Relaxed structures from a DFT study of a 3-layer stack of WS2 in AbA BcB CaC stacking; sites lettered from the bottom, anions in capitals

They can include metastable forms, forms that only their symmetry keeps from distorting, and reference structures, such as a clean host or a free molecule. Many lattices were held, and may come from another functional.

A free-standing sheet (6 S and 3 W atoms), relaxed in r2SCAN+rVV10:
9
Lattice="2.7482 -1.5867 0 2.7482 1.5867 0 0 0 30" pbc="T T F"
S 0 0 7.176
W 1.832 0 8.741
S 0 0 10.306
S 1.832 0 13.435
W 3.664 0 15
S 1.832 0 16.565
S 3.664 0 19.695
W 0 0 21.259
S 3.664 0 22.824

A free-standing sheet (6 S and 3 W atoms), relaxed in rev-vdW-DF2:
9
Lattice="2.7455 -1.5851 0 2.7455 1.5851 0 0 0 30" pbc="T T F"
S 0 0 7.212
W 1.83 0 8.79
S 0 0 10.37
S 1.83 0 13.421
W 3.661 0 15
S 1.83 0 16.58
S 3.661 0 19.631
W 0 0 21.209
S 3.661 0 22.788

A free-standing sheet (6 S and 3 W atoms), relaxed in LDA:
9
Lattice="2.7114 -1.5654 0 2.7114 1.5654 0 0 0 30" pbc="T T F"
S 0 0 7.366
W 1.808 0 8.93
S 0 0 10.497
S 1.808 0 13.434
W 3.615 0 14.999
S 1.808 0 16.566
S 3.615 0 19.504
W 0 0 21.069
S 3.615 0 22.634
